Crystal record: YPt3Ga4 (P4/mmm)

This crystal was derived from YPd3Ga4 (P4/mmm; itself a constructed crystal) by replacing Pd by Pt.

The geometry is from r2SCAN (our DFT code, 500 eV cutoff) under symmetry constraints. Values from PBEsol (our DFT code), the machine-learned potential PET-OMat-S and r2SCAN-L (VASP) follow a separate relaxation.

Computing times, on virtual CPUs of a shared AMD EPYC server
Method | k-points | One run
r2SCAN (our DFT code) | 10×10×5 | 72 s on 1 CPU
r2SCAN (VASP) | 10×10×5 | not given
PBEsol (our DFT code) | 10×10×5 | 56 s on 1 CPU
r2SCAN+SOC (our DFT code) | 10×10×5 | 69 s on 2 CPUs
r2SCAN-L (VASP) | 10×10×5 | not given
HSE06 (our DFT code) | 8×8×4 | 48 s on 6 CPUs
PET-OMat-S | n/a | under 1 s on 1 CPU
One run is the wall time to compute the 8-atom cell from scratch, at fixed geometry with those k-points, plus any analysis of its bands, orbitals and charges, which differs between methods.

r2SCAN-L is an orbital-free form of r2SCAN, which takes the density's Laplacian in place of the kinetic energy density. The density of states is a broadened average over interpolated bands, and can be 20% or more from the value at the Fermi level itself.

Property | r2SCAN | PBEsol | PET-OMat-S | r2SCAN-L
Formation energy (eV/atom) | −0.860 | −0.784 | −0.781 | −0.778
Volume per atom (Å³) | 18.15 | 17.90 | 18.71 | 18.33
Bulk modulus (GPa) | n/a | 134 | 113 | n/a
Density of states at E_F (states/eV per atom) | 0.44 | 0.46 | n/a | 0.47
Highest phonon at Γ (cm⁻¹) | n/a | 209 | 196 | n/a

It has no band gap in r2SCAN. It has none in HSE06 either.

At 0 K, PET-OMat-S finds no imaginary vibration in a supercell of 32 atoms.

data_YPt3Ga4
_symmetry_space_group_name_H-M 'P4/mmm'
_symmetry_Int_Tables_number 123
_cell_length_a 4.045
_cell_length_b 4.045
_cell_length_c 8.871
_cell_angle_alpha 90
_cell_angle_beta 90
_cell_angle_gamma 90
loop_
_atom_site_label
_atom_site_fract_x
_atom_site_fract_y
_atom_site_fract_z
Ga1 0 0.5 0.3229
Y1 0 0 0
Pt1 0 0 0.5
Pt2 0.5 0.5 0.1496